Relaxed structures from a DFT study of the bcc Mo(110) / D022 Al3Ti(112) junction

They can include metastable forms and reference structures, such as a clean host or a free molecule. Learned potentials proposed many of the starting structures, and made any amorphous part.

The stack (45 Al, 60 Mo and 15 Ti atoms), relaxed in r2SCAN under constraints:
120
Lattice="5.4331 0 0 0 15.313 0 0 0 34" pbc="T T F"
Mo 0.906 1.276 6.5
Mo 3.622 1.276 6.5
Mo 0 3.828 6.5
Mo 2.717 3.828 6.5
Mo 1.811 6.38 6.5
Mo 4.528 6.38 6.5
Mo 0.906 8.933 6.5
Mo 3.622 8.933 6.5
Mo 0 11.485 6.5
Mo 2.717 11.485 6.5
Mo 1.811 14.037 6.5
Mo 4.528 14.037 6.5
Mo 0 0 8.74
Mo 2.717 0 8.74
Mo 1.811 2.552 8.74
Mo 4.528 2.552 8.74
Mo 0.906 5.104 8.74
Mo 3.622 5.104 8.74
Mo 0 7.656 8.74
Mo 2.717 7.656 8.74
Mo 1.811 10.209 8.74
Mo 4.528 10.209 8.74
Mo 0.906 12.761 8.74
Mo 3.622 12.761 8.74
Mo 0.907 1.278 10.976
Mo 3.62 1.277 10.984
Mo 2.714 3.83 10.984
Mo 5.432 3.832 10.983
Mo 1.803 6.385 10.991
Mo 4.524 6.382 10.992
Mo 0.909 8.928 10.984
Mo 3.623 8.927 10.989
Mo 0.003 11.48 10.977
Mo 2.716 11.483 10.976
Mo 1.811 14.034 10.969
Mo 4.531 14.039 10.98
Mo 2.718 0 13.219
Mo 4.524 2.544 13.21
Mo 1.802 2.555 13.206
Mo 0.904 5.104 13.225
Mo 3.615 5.107 13.226
Mo 2.712 7.662 13.234
Mo 1.806 10.198 13.218
Mo 4.527 10.208 13.204
Mo 0.913 12.764 13.199
Mo 3.627 12.767 13.192
Mo 0.015 15.31 13.208
Mo 5.416 7.652 13.252
Mo 0.907 1.277 15.448
Mo 3.603 1.257 15.397
Mo 5.408 3.8 15.411
Mo 0.006 11.51 15.409
Mo 2.732 11.509 15.38
Mo 4.558 14.051 15.421
Mo 2.71 3.802 15.468
Mo 1.755 6.316 15.457
Mo 4.517 6.377 15.495
Mo 3.593 8.947 15.508
Mo 0.936 8.986 15.47
Mo 1.828 14.03 15.463
Al 0.012 0.008 17.642
Al 4.294 2.657 17.605
Al 3.888 12.68 17.584
Al 2.728 0.003 17.653
Ti 1.579 2.553 17.683
Al 0.292 5.16 17.688
Al 2.981 5.218 17.722
Al 2.529 10.185 17.706
Al 5.253 10.202 17.722
Ti 1.168 12.677 17.68
Ti 1.452 7.633 17.767
Al 4.156 7.755 17.834
Ti 4.072 1.098 19.941
Al 1.367 1.074 19.976
Al 0.084 3.654 19.98
Al 2.804 3.652 19.982
Al 1.46 6.176 20.028
Ti 4.174 6.199 20.026
Al 0.047 8.751 20.038
Al 2.756 8.754 20.043
Al 1.326 11.295 20.017
Ti 4.045 11.3 20.001
Al 2.676 13.839 19.967
Al 5.379 13.855 19.961
Al 0.026 2.178 22.267
Al 2.736 2.176 22.267
Ti 1.406 4.726 22.273
Al 4.123 4.725 22.281
Al 0.047 7.283 22.296
Al 2.764 7.284 22.303
Ti 1.382 9.841 22.276
Al 4.096 9.851 22.292
Al 0.007 12.403 22.281
Al 2.72 12.4 22.277
Ti 1.361 14.942 22.255
Al 4.08 14.95 22.258
Al 0.026 0.726 24.564
Al 2.739 0.726 24.564
Al 1.383 3.279 24.564
Ti 4.099 3.279 24.564
Al 0.026 5.831 24.564
Al 2.739 5.831 24.564
Al 1.383 8.383 24.564
Ti 4.099 8.383 24.564
Al 0.026 10.935 24.564
Al 2.739 10.935 24.564
Al 1.383 13.487 24.564
Ti 4.099 13.487 24.564
Ti 1.383 1.822 26.847
Al 4.099 1.822 26.847
Al 0.023 4.374 26.847
Al 2.742 4.374 26.847
Ti 1.383 6.927 26.847
Al 4.099 6.927 26.847
Al 0.023 9.479 26.847
Al 2.742 9.479 26.847
Ti 1.383 12.031 26.847
Al 4.099 12.031 26.847
Al 0.023 14.583 26.847
Al 2.742 14.583 26.847

The stack (45 Al, 60 Mo and 15 Ti atoms), relaxed in r2SCAN under constraints:
120
Lattice="5.4331 0 0 0 15.313 0 0 0 34" pbc="T T F"
Mo 0.906 1.276 6.5
Mo 3.622 1.276 6.5
Mo 0 3.828 6.5
Mo 2.717 3.828 6.5
Mo 1.811 6.38 6.5
Mo 4.528 6.38 6.5
Mo 0.906 8.933 6.5
Mo 3.622 8.933 6.5
Mo 0 11.485 6.5
Mo 2.717 11.485 6.5
Mo 1.811 14.037 6.5
Mo 4.528 14.037 6.5
Mo 0 0 8.74
Mo 2.717 0 8.74
Mo 1.811 2.552 8.74
Mo 4.528 2.552 8.74
Mo 0.906 5.104 8.74
Mo 3.622 5.104 8.74
Mo 0 7.656 8.74
Mo 2.717 7.656 8.74
Mo 1.811 10.209 8.74
Mo 4.528 10.209 8.74
Mo 0.906 12.761 8.74
Mo 3.622 12.761 8.74
Mo 0.909 1.275 10.984
Mo 3.626 1.278 10.985
Mo 2.717 3.827 10.986
Mo 5.43 3.831 10.987
Mo 1.814 6.375 10.985
Mo 4.53 6.378 10.992
Mo 0.908 8.932 10.974
Mo 3.62 8.928 10.981
Mo 0.002 11.483 10.976
Mo 2.713 11.488 10.975
Mo 1.807 14.042 10.975
Mo 4.526 14.041 10.984
Mo 2.717 0.008 13.224
Mo 1.81 2.558 13.21
Mo 4.536 2.554 13.22
Mo 0.92 5.095 13.223
Mo 3.634 5.106 13.239
Mo 0.001 7.65 13.229
Mo 2.708 7.656 13.219
Mo 1.81 10.204 13.198
Mo 4.525 10.206 13.197
Mo 0.902 12.765 13.215
Mo 3.617 12.765 13.202
Mo 5.43 15.311 13.219
Mo 3.586 1.262 15.424
Mo 1.836 6.422 15.447
Mo 4.582 6.404 15.447
Mo 3.622 8.939 15.41
Mo 2.711 11.458 15.432
Mo 5.425 11.483 15.374
Mo 1.789 13.978 15.43
Mo 0.907 1.265 15.463
Mo 0.037 3.825 15.476
Mo 2.748 3.844 15.463
Mo 0.9 8.963 15.473
Mo 4.485 14.017 15.485
Al 2.973 7.596 17.645
Al 4.509 10.207 17.581
Al 0.587 12.815 17.647
Ti 1.961 0.041 17.724
Al 4.677 0.074 17.71
Al 4.225 4.939 17.68
Ti 1.498 5.085 17.709
Al 0.272 7.592 17.681
Ti 1.796 10.257 17.681
Al 3.306 12.798 17.67
Al 0.38 2.496 17.8
Al 3.072 2.494 17.778
Al 3.151 9.104 19.949
Al 1.758 1.47 20.041
Ti 4.469 1.466 20.047
Al 0.342 4.009 20.034
Al 3.058 4.005 20.038
Ti 4.453 6.545 19.964
Al 1.726 6.578 19.991
Al 0.428 9.118 19.965
Al 1.839 11.69 19.989
Ti 4.562 11.669 19.963
Al 0.466 14.227 20.002
Al 3.196 14.224 19.996
Al 0.413 0.363 22.297
Al 3.126 0.364 22.296
Ti 1.751 2.926 22.289
Al 4.469 2.923 22.303
Al 0.403 5.484 22.29
Al 3.117 5.484 22.283
Ti 1.779 8.03 22.259
Al 4.493 8.029 22.26
Al 0.438 10.576 22.267
Al 3.149 10.571 22.271
Ti 1.796 13.13 22.264
Al 4.513 13.117 22.274
Al 0.419 1.826 24.567
Al 3.132 1.826 24.567
Al 1.775 4.378 24.567
Ti 4.492 4.378 24.567
Al 0.419 6.93 24.567
Al 3.132 6.93 24.567
Al 1.775 9.482 24.567
Ti 4.492 9.482 24.567
Al 0.419 12.034 24.567
Al 3.132 12.034 24.567
Al 1.775 14.586 24.567
Ti 4.492 14.586 24.567
Ti 1.775 0.73 26.849
Al 4.492 0.73 26.849
Al 0.416 3.282 26.849
Al 3.135 3.282 26.849
Ti 1.775 5.834 26.849
Al 4.492 5.834 26.849
Al 0.416 8.386 26.849
Al 3.135 8.386 26.849
Ti 1.775 10.939 26.849
Al 4.492 10.939 26.849
Al 0.416 13.491 26.849
Al 3.135 13.491 26.849

The stack (45 Al, 60 Mo and 15 Ti atoms), relaxed in r2SCAN under constraints:
120
Lattice="5.4331 0 0 0 15.313 0 0 0 34" pbc="T T F"
Mo 0.906 1.276 6.5
Mo 3.622 1.276 6.5
Mo 0 3.828 6.5
Mo 2.717 3.828 6.5
Mo 1.811 6.38 6.5
Mo 4.528 6.38 6.5
Mo 0.906 8.933 6.5
Mo 3.622 8.933 6.5
Mo 0 11.485 6.5
Mo 2.717 11.485 6.5
Mo 1.811 14.037 6.5
Mo 4.528 14.037 6.5
Mo 0 0 8.74
Mo 2.717 0 8.74
Mo 1.811 2.552 8.74
Mo 4.528 2.552 8.74
Mo 0.906 5.104 8.74
Mo 3.622 5.104 8.74
Mo 0 7.656 8.74
Mo 2.717 7.656 8.74
Mo 1.811 10.209 8.74
Mo 4.528 10.209 8.74
Mo 0.906 12.761 8.74
Mo 3.622 12.761 8.74
Mo 0.898 1.28 10.995
Mo 3.615 1.284 10.989
Mo 0.003 3.826 10.992
Mo 2.721 3.824 10.986
Mo 1.818 6.372 10.985
Mo 4.531 6.376 10.981
Mo 0.911 8.933 10.979
Mo 3.626 8.926 10.97
Mo 2.716 11.488 10.975
Mo 5.429 11.485 10.982
Mo 1.805 14.046 10.984
Mo 4.522 14.04 10.978
Mo 2.715 0.001 13.221
Mo 5.41 0.005 13.225
Mo 1.797 2.558 13.246
Mo 4.514 2.563 13.236
Mo 0.924 5.094 13.223
Mo 3.638 5.093 13.232
Mo 0.016 7.654 13.199
Mo 2.728 7.657 13.202
Mo 1.829 10.204 13.203
Mo 4.528 10.207 13.213
Mo 0.893 12.761 13.207
Mo 3.604 12.766 13.206
Mo 0.862 1.257 15.411
Mo 1.855 6.407 15.435
Mo 4.574 6.397 15.368
Mo 0.935 8.948 15.41
Mo 2.702 11.483 15.443
Mo 5.406 11.46 15.378
Mo 1.761 14.024 15.418
Mo 3.587 1.275 15.487
Mo 0.024 3.835 15.546
Mo 2.734 3.845 15.518
Mo 3.648 8.921 15.464
Mo 4.486 14.008 15.467
Al 5.222 0.015 17.626
Al 1.655 2.485 17.623
Al 3.946 5.195 17.647
Al 0.117 7.668 17.564
Al 1.776 10.242 17.632
Al 4.484 10.251 17.64
Al 0.722 12.785 17.561
Al 2.538 15.303 17.604
Ti 4.402 2.535 17.715
Al 1.202 5.164 17.653
Ti 2.828 7.656 17.684
Ti 3.438 12.756 17.673
Al 3.188 1.328 19.942
Ti 0.342 11.399 19.928
Al 1.799 14.006 19.907
Al 4.511 14 19.943
Ti 0.451 1.237 19.975
Al 1.667 3.812 20.033
Ti 0.259 6.298 19.973
Al 2.97 6.326 20.024
Al 4.355 8.842 19.958
Al 1.62 8.855 19.954
Al 3.074 11.383 19.966
Al 4.42 3.831 20.097
Al 1.758 2.311 22.249
Al 0.337 9.974 22.245
Ti 3.05 9.962 22.234
Al 1.727 12.528 22.228
Al 4.437 12.521 22.236
Al 0.396 15.068 22.245
Ti 3.111 15.088 22.204
Al 4.472 2.309 22.299
Al 0.348 4.883 22.288
Ti 3.07 4.865 22.265
Al 1.691 7.427 22.273
Al 4.406 7.416 22.259
Al 1.724 0.858 24.539
Al 4.437 0.858 24.539
Ti 0.364 3.411 24.539
Al 3.081 3.411 24.539
Al 1.724 5.963 24.539
Al 4.437 5.963 24.539
Ti 0.364 8.515 24.539
Al 3.081 8.515 24.539
Al 1.724 11.067 24.539
Al 4.437 11.067 24.539
Ti 0.364 13.619 24.539
Al 3.081 13.619 24.539
Al 0.364 1.954 26.821
Ti 3.081 1.954 26.821
Al 1.721 4.506 26.821
Al 4.44 4.506 26.821
Al 0.364 7.059 26.821
Ti 3.081 7.059 26.821
Al 1.721 9.611 26.821
Al 4.44 9.611 26.821
Al 0.364 12.163 26.821
Ti 3.081 12.163 26.821
Al 1.721 14.715 26.821
Al 4.44 14.715 26.821

One of the parted halves (60 Mo atoms), relaxed in r2SCAN with the first 24 atoms held:
60
Lattice="5.4331 0 0 0 15.313 0 0 0 34" pbc="T T F"
Mo 0.906 1.276 6.5
Mo 3.622 1.276 6.5
Mo 0 3.828 6.5
Mo 2.717 3.828 6.5
Mo 1.811 6.38 6.5
Mo 4.528 6.38 6.5
Mo 0.906 8.933 6.5
Mo 3.622 8.933 6.5
Mo 0 11.485 6.5
Mo 2.717 11.485 6.5
Mo 1.811 14.037 6.5
Mo 4.528 14.037 6.5
Mo 0 0 8.74
Mo 2.717 0 8.74
Mo 1.811 2.552 8.74
Mo 4.528 2.552 8.74
Mo 0.906 5.104 8.74
Mo 3.622 5.104 8.74
Mo 0 7.656 8.74
Mo 2.717 7.656 8.74
Mo 1.811 10.209 8.74
Mo 4.528 10.209 8.74
Mo 0.906 12.761 8.74
Mo 3.622 12.761 8.74
Mo 0.905 1.276 10.98
Mo 3.622 1.276 10.98
Mo 0 3.828 10.98
Mo 2.717 3.828 10.98
Mo 1.811 6.38 10.98
Mo 4.527 6.38 10.98
Mo 0.905 8.932 10.979
Mo 3.622 8.932 10.979
Mo 0 11.484 10.98
Mo 2.716 11.485 10.98
Mo 1.811 14.037 10.98
Mo 4.528 14.037 10.98
Mo 0 0 13.229
Mo 2.716 0 13.229
Mo 1.811 2.552 13.229
Mo 4.527 2.552 13.229
Mo 0.906 5.104 13.229
Mo 3.622 5.104 13.229
Mo 0 7.656 13.229
Mo 2.717 7.656 13.228
Mo 1.811 10.209 13.229
Mo 4.527 10.209 13.228
Mo 0.905 12.761 13.229
Mo 3.622 12.761 13.229
Mo 0.905 1.276 15.366
Mo 3.622 1.276 15.365
Mo 0 3.828 15.365
Mo 2.716 3.828 15.365
Mo 1.811 6.38 15.365
Mo 4.528 6.38 15.365
Mo 0.905 8.932 15.365
Mo 3.622 8.932 15.364
Mo 2.716 11.484 15.365
Mo 5.432 11.484 15.365
Mo 1.811 14.036 15.365
Mo 4.528 14.037 15.366

One of the parted halves (45 Al and 15 Ti atoms), relaxed in r2SCAN with the first 24 atoms held:
60
Lattice="5.4331 0 0 0 15.313 0 0 0 34" pbc="T T F"
Al 0.026 0.726 24.564
Al 2.739 0.726 24.564
Al 1.383 3.279 24.564
Ti 4.099 3.279 24.564
Al 0.026 5.831 24.564
Al 2.739 5.831 24.564
Al 1.383 8.383 24.564
Ti 4.099 8.383 24.564
Al 0.026 10.935 24.564
Al 2.739 10.935 24.564
Al 1.383 13.487 24.564
Ti 4.099 13.487 24.564
Ti 1.383 1.822 26.847
Al 4.099 1.822 26.847
Al 0.023 4.374 26.847
Al 2.742 4.374 26.847
Ti 1.383 6.927 26.847
Al 4.099 6.927 26.847
Al 0.023 9.479 26.847
Al 2.742 9.479 26.847
Ti 1.383 12.031 26.847
Al 4.099 12.031 26.847
Al 0.023 14.583 26.847
Al 2.742 14.583 26.847
Al 4.104 2.702 17.618
Al 4.104 7.807 17.621
Al 4.104 12.91 17.618
Al 0.075 0.027 17.72
Al 2.701 0.025 17.72
Al 0.073 5.132 17.72
Al 2.699 5.13 17.72
Al 0.071 10.237 17.719
Al 2.696 10.234 17.719
Ti 1.386 2.53 17.798
Ti 1.387 7.635 17.797
Ti 1.387 12.739 17.797
Al 1.385 1.066 20.028
Ti 4.102 1.102 19.953
Al 0.034 3.64 19.985
Al 2.734 3.639 19.987
Al 1.385 6.171 20.028
Ti 4.102 6.207 19.954
Al 0.035 8.745 19.986
Al 2.734 8.744 19.987
Al 1.384 11.275 20.028
Ti 4.1 11.311 19.953
Al 0.034 13.849 19.985
Al 2.733 13.848 19.987
Al 0.029 2.185 22.279
Al 2.739 2.184 22.28
Ti 1.384 4.731 22.287
Al 4.1 4.733 22.265
Al 0.029 7.289 22.28
Al 2.739 7.289 22.28
Ti 1.384 9.835 22.287
Al 4.101 9.838 22.265
Al 0.028 12.394 22.279
Al 2.739 12.393 22.28
Ti 1.384 14.94 22.287
Al 4.1 14.942 22.265

One of the parted halves (45 Al and 15 Ti atoms, net moment 0.2 μB), relaxed in r2SCAN with the first 24 atoms held:
60
Lattice="5.4331 0 0 0 15.313 0 0 0 34" pbc="T T F"
Al 0.026 0.726 24.564
Al 2.739 0.726 24.564
Al 1.383 3.279 24.564
Ti 4.099 3.279 24.564
Al 0.026 5.831 24.564
Al 2.739 5.831 24.564
Al 1.383 8.383 24.564
Ti 4.099 8.383 24.564
Al 0.026 10.935 24.564
Al 2.739 10.935 24.564
Al 1.383 13.487 24.564
Ti 4.099 13.487 24.564
Ti 1.383 1.822 26.847
Al 4.099 1.822 26.847
Al 0.023 4.374 26.847
Al 2.742 4.374 26.847
Ti 1.383 6.927 26.847
Al 4.099 6.927 26.847
Al 0.023 9.479 26.847
Al 2.742 9.479 26.847
Ti 1.383 12.031 26.847
Al 4.099 12.031 26.847
Al 0.023 14.583 26.847
Al 2.742 14.583 26.847
Al 4.102 2.731 17.649
Al 4.101 7.821 17.645
Al 0.073 0.031 17.73
Al 2.696 0.029 17.73
Al 0.073 5.129 17.723
Al 2.695 5.128 17.722
Al 0.07 10.227 17.733
Al 2.698 10.226 17.733
Al 4.102 12.95 17.658
Ti 1.385 2.535 17.786
Ti 1.385 7.632 17.784
Ti 1.386 12.741 17.784
Ti 4.1 11.31 19.949
Al 1.384 1.075 20.031
Ti 4.101 1.102 19.955
Al 0.036 3.64 19.992
Al 2.732 3.64 19.992
Al 1.384 6.17 20.027
Ti 4.101 6.205 19.952
Al 0.033 8.741 19.994
Al 2.733 8.74 19.995
Al 1.384 11.28 20.028
Al 0.035 13.849 19.993
Al 2.732 13.849 19.995
Al 0.028 2.183 22.28
Al 2.739 2.183 22.28
Ti 1.384 4.731 22.288
Al 4.1 4.735 22.267
Al 0.028 7.289 22.281
Al 2.738 7.288 22.281
Ti 1.383 9.837 22.287
Al 4.1 9.84 22.267
Al 0.028 12.392 22.28
Al 2.738 12.392 22.28
Ti 1.383 14.939 22.288
Al 4.1 14.946 22.269
